Relaxed structures: P6/mmm LaCu2(10-10) on I41/amd Mo2N(100)

2 cells of LaCu2(10-10) on 1 of Mo2N(100), with [1-210] along [010]; the film is strained by +2.8% and −0.7% in the plane and −0.8% along its normal. The learned potential PET-MAD placed the film on the substrate, for up to three pairs of terminations. DFT then relaxed up to 6 Å on each side of the interface, with the rest of the substrate held and the rest of the film rigid, and the same atoms of each slab alone.

The strained slab of P6/mmm LaCu2(10-10) alone (16 Cu and 8 La atoms), relaxed in r2SCAN+rVV10:
24
Lattice="4.2552 0 0 0 7.9133 0 0 0 26.88" pbc="T T F"
Cu 4.241 0.032 6.78
Cu 4.241 3.988 6.78
La 2.114 2.01 7.952
La 2.114 5.967 7.952
Cu 4.242 0.033 9.144
Cu 4.242 3.989 9.144
Cu 2.115 0.034 10.344
Cu 2.115 3.99 10.344
La 4.243 2.014 11.611
La 4.243 5.97 11.611
Cu 2.116 0.037 12.82
Cu 2.116 3.994 12.82
Cu 4.244 0.037 14.046
Cu 4.244 3.994 14.046
La 2.116 2.015 15.273
La 2.116 5.972 15.273
Cu 4.242 0.037 16.504
Cu 4.242 3.994 16.504
Cu 2.114 0.037 17.682
Cu 2.114 3.994 17.682
La 4.236 2.008 18.913
La 4.236 5.965 18.913
Cu 2.105 0.032 20.047
Cu 2.105 3.988 20.047

The interface (16 Cu, 8 La, 24 Mo and 12 N atoms), relaxed in r2SCAN+rVV10:
60
Lattice="4.2552 0 0 0 7.9133 0 0 0 40.32" pbc="T T F"
N 2.127 0.152 7.401
N 4.254 5.768 7.4
Mo 2.128 5.973 7.692
Mo 4.254 7.864 7.695
Mo 2.127 2.135 7.8
Mo 0.002 3.792 7.799
Mo 2.131 7.835 9.65
Mo 4.251 6.005 9.653
Mo 0.001 1.75 9.792
N 2.127 2.045 9.786
N 0 3.882 9.784
Mo 2.13 4.178 9.788
N 4.249 5.954 11.801
N 2.126 7.891 11.8
Mo 0.003 0.13 11.893
Mo 2.127 2.078 11.888
Mo 0.001 3.855 11.889
Mo 2.127 5.805 11.893
Mo 0 1.85 13.976
N 2.129 1.979 13.974
N 0 3.926 13.97
Mo 2.128 4.054 13.987
Mo 0 6.001 13.953
Mo 2.129 7.818 13.978
Mo 0.001 0.141 16.083
Mo 0 3.865 16.118
Mo 2.128 5.766 16.135
N 0.001 5.954 16.136
Mo 2.128 2.042 16.155
N 2.128 7.858 16.152
Mo 0.001 1.856 18.149
N 2.128 1.89 18.214
N 0 3.952 18.176
Mo 2.128 4.013 18.226
Mo 0.001 6.045 18.174
Mo 2.128 7.7 18.297
Cu 0.001 7.902 19.882
Cu 0.001 4.028 20.082
Cu 2.129 0.071 21.003
Cu 2.129 4.072 21.057
La 0.002 2.047 22.228
La 0.005 6.061 22.214
Cu 2.131 0.093 23.479
Cu 2.13 4.053 23.503
Cu 0.003 4.046 24.736
Cu 0.003 0.082 24.753
La 2.13 2.053 25.975
La 2.13 6.01 25.975
Cu 0.002 0.075 27.201
Cu 0.002 4.031 27.201
Cu 2.13 0.075 28.427
Cu 2.13 4.031 28.427
La 4.255 2.048 29.611
La 4.255 6.005 29.611
Cu 2.132 0.073 30.883
Cu 2.132 4.03 30.883
Cu 0.004 0.072 32.158
Cu 0.004 4.029 32.158
La 2.132 2.051 33.044
La 2.132 6.008 33.044

The strained slab of P6/mmm LaCu2(10-10) alone (16 Cu and 8 La atoms), relaxed in r2SCAN+rVV10:
24
Lattice="4.2552 0 0 0 7.9133 0 0 0 25.92" pbc="T T F"
Cu 0 0.733 6.401
Cu 4.255 3.215 6.401
Cu 2.127 0.291 7.444
Cu 2.127 3.659 7.443
La 4.255 5.931 8.302
La 4.255 1.975 8.923
Cu 2.127 4.147 9.835
Cu 2.127 7.716 9.835
Cu 0 4.142 11.094
Cu 0 7.722 11.094
La 2.127 1.975 12.348
La 2.127 5.932 12.348
Cu 0 3.953 13.574
Cu 0 7.91 13.574
Cu 2.127 3.953 14.801
Cu 2.127 7.91 14.801
La 4.252 1.97 15.984
La 4.252 5.927 15.984
Cu 2.13 3.952 17.257
Cu 2.13 7.908 17.257
Cu 0.001 3.951 18.532
Cu 0.001 7.907 18.532
La 2.13 1.973 19.418
La 2.13 5.93 19.418

The interface (16 Cu, 8 La, 24 Mo and 12 N atoms), relaxed in r2SCAN+rVV10:
60
Lattice="4.2552 0 0 0 7.9133 0 0 0 40.32" pbc="T T F"
N 2.127 0.152 6.965
N 4.254 5.768 6.964
Mo 2.128 5.973 7.255
Mo 4.254 7.864 7.259
Mo 2.127 2.135 7.364
Mo 0.002 3.792 7.363
Mo 4.251 6.005 9.217
Mo 2.131 7.835 9.213
N 2.127 2.045 9.349
N 0 3.882 9.348
Mo 0.001 1.75 9.355
Mo 2.13 4.178 9.352
N 4.249 5.954 11.365
N 2.126 7.891 11.364
Mo 0.003 0.13 11.457
Mo 2.127 2.078 11.451
Mo 0.001 3.855 11.453
Mo 2.127 5.805 11.457
Mo 0.003 1.853 13.536
Mo 2.129 4.068 13.534
Mo 4.254 5.998 13.505
Mo 2.134 7.835 13.503
N 2.131 1.992 13.587
N 0 3.926 13.581
Mo 4.252 0.148 15.597
Mo 2.141 5.802 15.579
Mo 2.1 2.048 15.735
Mo 0.044 3.905 15.72
N 0.015 5.962 15.681
N 2.122 7.905 15.666
Mo 4.222 2.014 17.713
Mo 2.188 3.929 17.691
Mo 4.235 6.172 17.747
Mo 2.146 7.65 17.712
N 2.109 1.83 17.901
N 0.066 4.1 17.911
La 1.492 1.16 20.327
La 1.249 5.07 20.313
Cu 3.489 7.032 21.317
Cu 3.498 3.102 21.431
Cu 1.364 7.038 22.634
Cu 1.375 3.111 22.659
La 3.53 1.112 23.862
La 3.49 5.091 23.874
Cu 1.392 3.112 25.094
Cu 1.391 7.079 25.083
Cu 3.523 3.143 26.35
Cu 3.523 7.1 26.35
La 1.395 1.165 27.576
La 1.395 5.122 27.576
Cu 3.523 3.143 28.802
Cu 3.523 7.1 28.802
Cu 1.396 3.143 30.01
Cu 1.396 7.099 30.01
La 3.529 1.165 31.246
La 3.529 5.122 31.246
Cu 1.399 3.143 32.44
Cu 1.399 7.1 32.44
Cu 3.527 3.146 33.482
Cu 3.527 7.103 33.482

The strained slab of P6/mmm LaCu2(10-10) alone (16 Cu and 8 La atoms), relaxed in r2SCAN+rVV10:
24
Lattice="4.2552 0 0 0 7.9133 0 0 0 26.88" pbc="T T F"
La 1.453 1.135 6.855
La 1.453 5.092 6.855
Cu 3.58 3.114 7.797
Cu 3.58 7.07 7.797
Cu 1.452 3.114 9.074
Cu 1.452 7.071 9.074
La 3.58 1.136 10.336
La 3.58 5.093 10.336
Cu 1.452 3.115 11.542
Cu 1.452 7.072 11.542
Cu 3.58 3.116 12.793
Cu 3.58 7.072 12.793
La 1.452 1.138 14.019
La 1.452 5.094 14.019
Cu 3.58 3.116 15.245
Cu 3.58 7.072 15.245
Cu 1.453 3.115 16.453
Cu 1.453 7.072 16.453
La 3.586 1.138 17.689
La 3.586 5.094 17.689
Cu 1.456 3.116 18.883
Cu 1.456 7.073 18.883
Cu 3.584 3.119 19.925
Cu 3.584 7.076 19.925
